Relaxed structures: P42/mnm RuO2(100) on I-42d ZnSnSb2(110)

4 cells of RuO2(100) on 1 of ZnSnSb2(110), with [012] along [1-11]; the film is strained by +1.4% and −0.5% in the plane and −0.4% along its normal. The learned potential PET-MAD placed the film on the substrate, for up to three pairs of terminations. DFT then relaxed up to 6 Å on each side of the interface, with the rest of the substrate held and the rest of the film rigid, and the same atoms of each slab alone.

The interface (48 O, 24 Ru, 20 Sb, 10 Sn and 10 Zn atoms), relaxed in r2SCAN+rVV10:
112
Lattice="7.7172 0 0 -2.595 7.2678 0 0 0 48" pbc="T T F"
Sb 3.665 2.76 6.739
Sb -1.461 6.548 6.698
Zn 3.426 0.208 7.5
Sn 6.096 3.931 7.493
Zn -2.51 7.201 9.046
Sb 2.646 6.464 9.085
Sn 2.552 3.642 9.181
Sb -0.058 2.574 9.345
Sb -1.382 6.269 11.276
Sn 3.859 0 11.413
Zn -1.298 3.634 11.413
Sb 3.919 2.823 11.532
Sb 0.06 2.823 13.517
Sn 0 0 13.636
Zn 2.561 3.634 13.636
Sb 2.484 6.262 13.755
Sb 3.782 2.628 15.74
Zn 3.859 0 15.859
Sn -1.298 3.634 15.859
Sb -1.238 6.457 15.977
Sb 2.621 6.457 17.962
Zn 0 0 18.081
Sn 2.561 3.634 18.081
Sb -0.077 2.628 18.2
Sb -1.375 6.262 20.185
Sn 3.859 0 20.304
Zn -1.298 3.634 20.304
Sb 3.919 2.823 20.423
Sn 7.692 0.014 22.474
Sb 0.045 2.835 22.46
Zn 2.543 3.661 22.455
Sb 2.466 6.276 22.688
Sb 3.805 2.531 24.435
Sb -1.191 6.422 24.72
Sn 6.363 3.603 24.825
Zn 1.325 7.231 24.898
Sn 2.569 4.173 26.324
Zn 4.818 6.776 26.566
Sb 0.063 3.294 27.348
Sb 2.383 6.999 27.298
O 5.384 1.615 28.297
O 2.996 3.493 28.25
O 0.124 5.066 28.316
O -2.18 7.156 28.287
Ru 7.196 1.408 29.23
Ru 2.025 5.028 29.237
Ru 4.561 3.099 29.349
Ru -0.627 6.731 29.328
O 1.265 1.161 30.086
O 6.347 2.968 30.147
O 3.805 4.82 30.074
O 1.167 6.588 30.133
O 6.382 0.225 30.572
O 1.231 3.842 30.583
O 3.796 2.044 30.655
O -1.369 5.678 30.653
Ru 4.614 0.433 31.471
Ru 2.025 2.267 31.476
Ru -0.537 4.074 31.479
Ru 4.58 5.908 31.475
O 2.829 0.649 32.349
O 0.245 2.463 32.342
O 5.386 4.291 32.346
O 2.801 6.096 32.339
O 5.395 1.557 32.838
O 2.807 3.379 32.846
O 0.242 5.195 32.842
O -2.349 7.012 32.846
Ru 7.166 1.341 33.712
Ru 4.594 3.166 33.707
Ru 2.012 4.977 33.713
Ru -0.561 6.799 33.71
O 1.237 1.137 34.567
O 6.376 2.954 34.567
O 3.798 4.771 34.567
O 1.22 6.588 34.567
O 6.382 0.229 35.06
O 3.804 2.046 35.06
O 1.226 3.863 35.06
O -1.352 5.68 35.06
Ru 4.607 0.434 35.927
Ru 2.029 2.252 35.927
Ru -0.549 4.068 35.927
Ru 4.59 5.885 35.927
O 2.825 0.645 36.783
O 0.247 2.462 36.783
O 5.386 4.279 36.783
O 2.808 6.096 36.783
O 5.394 1.556 37.298
O 2.816 3.373 37.298
O 0.238 5.19 37.298
O -2.341 7.007 37.298
Ru 7.178 1.351 38.159
Ru 4.6 3.167 38.159
Ru 2.022 4.984 38.159
Ru -0.556 6.801 38.159
O 1.242 1.142 39.02
O 6.382 2.959 39.02
O 3.804 4.776 39.02
O 1.226 6.593 39.02
O 6.408 0.255 39.551
O 3.83 2.071 39.551
O 1.252 3.888 39.551
O -1.326 5.705 39.551
Ru 4.561 0.375 40.393
Ru 1.984 2.192 40.393
Ru -0.595 4.009 40.393
Ru 4.545 5.826 40.393
O 2.94 0.815 41.301
O 0.362 2.632 41.301
O 5.501 4.449 41.301
O 2.923 6.266 41.301

The slab of I-42d ZnSnSb2(110) alone (20 Sb, 10 Sn and 10 Zn atoms), relaxed in r2SCAN+rVV10:
40
Lattice="7.7172 0 0 -2.595 7.2678 0 0 0 33.6" pbc="T T F"
Sb -1.461 6.548 6.528
Sb 3.665 2.76 6.569
Zn 3.426 0.208 7.33
Sn 6.096 3.931 7.323
Sb 2.646 6.464 8.915
Zn -2.51 7.201 8.876
Sn 2.552 3.642 9.012
Sb -0.058 2.574 9.175
Sb -1.382 6.269 11.106
Sn 3.859 0 11.243
Zn -1.298 3.634 11.243
Sb 3.919 2.823 11.362
Sb 0.06 2.823 13.347
Sn 0 0 13.466
Zn 2.561 3.634 13.466
Sb 2.484 6.262 13.585
Sb 3.782 2.628 15.57
Zn 3.859 0 15.689
Sn -1.298 3.634 15.689
Sb -1.238 6.457 15.808
Sb 2.621 6.457 17.793
Zn 0 0 17.912
Sn 2.561 3.634 17.912
Sb -0.077 2.628 18.031
Sb -1.375 6.262 20.015
Sn 3.859 0 20.134
Zn -1.298 3.634 20.134
Sb 3.919 2.823 20.253
Sb 0.034 2.82 22.235
Zn 2.532 3.639 22.334
Sn -2.586 7.263 22.348
Sb 2.479 6.278 22.493
Sb 3.795 2.546 24.421
Sn 6.394 3.646 24.565
Sb -1.229 6.465 24.681
Zn 1.336 7.162 24.712
Zn 7.27 0.227 26.248
Sn 2.24 3.95 26.262
Sb -0.197 2.762 26.992
Sb 2.396 6.556 27.076

The strained slab of P42/mnm RuO2(100) alone (48 O and 24 Ru atoms), relaxed in r2SCAN+rVV10:
72
Lattice="7.7172 0 0 -2.595 7.2678 0 0 0 26.88" pbc="T T F"
O 5.528 1.729 6.955
O 2.95 3.546 6.955
O 0.372 5.363 6.955
O -2.206 7.18 6.955
Ru 7.142 1.281 7.877
Ru 4.564 3.098 7.877
Ru 1.986 4.915 7.877
Ru -0.593 6.732 7.877
O 1.274 1.167 8.714
O 6.413 2.983 8.714
O 3.835 4.8 8.714
O 1.257 6.617 8.714
O 6.401 0.229 9.251
O 3.822 2.046 9.251
O 1.244 3.863 9.251
O -1.334 5.68 9.251
Ru 4.617 0.437 10.101
Ru 2.039 2.254 10.101
Ru -0.539 4.07 10.101
Ru 4.6 5.888 10.101
O 2.831 0.639 10.963
O 0.253 2.456 10.963
O 5.392 4.273 10.963
O 2.814 6.09 10.963
O 5.398 1.544 11.472
O 2.82 3.361 11.472
O 0.242 5.178 11.472
O -2.336 6.995 11.472
Ru 7.178 1.332 12.336
Ru 4.6 3.149 12.336
Ru 2.022 4.966 12.336
Ru -0.556 6.783 12.336
O 1.246 1.126 13.191
O 6.385 2.943 13.191
O 3.807 4.76 13.191
O 1.229 6.577 13.191
O 6.391 0.218 13.684
O 3.813 2.035 13.684
O 1.235 3.852 13.684
O -1.343 5.669 13.684
Ru 4.615 0.424 14.552
Ru 2.037 2.241 14.552
Ru -0.541 4.058 14.552
Ru 4.598 5.875 14.552
O 2.833 0.635 15.408
O 0.255 2.451 15.408
O 5.394 4.269 15.408
O 2.816 6.085 15.408
O 5.402 1.545 15.923
O 2.824 3.362 15.923
O 0.246 5.179 15.923
O -2.332 6.996 15.923
Ru 7.187 1.34 16.784
Ru 4.609 3.157 16.784
Ru 2.031 4.974 16.784
Ru -0.548 6.791 16.784
O 1.251 1.131 17.645
O 6.39 2.948 17.645
O 3.812 4.765 17.645
O 1.234 6.582 17.645
O 6.417 0.244 18.176
O 3.839 2.061 18.176
O 1.261 3.877 18.176
O -1.317 5.694 18.176
Ru 4.57 0.364 19.018
Ru 1.992 2.181 19.018
Ru -0.586 3.998 19.018
Ru 4.553 5.815 19.018
O 2.949 0.804 19.926
O 0.371 2.621 19.926
O 5.51 4.438 19.926
O 2.932 6.255 19.926
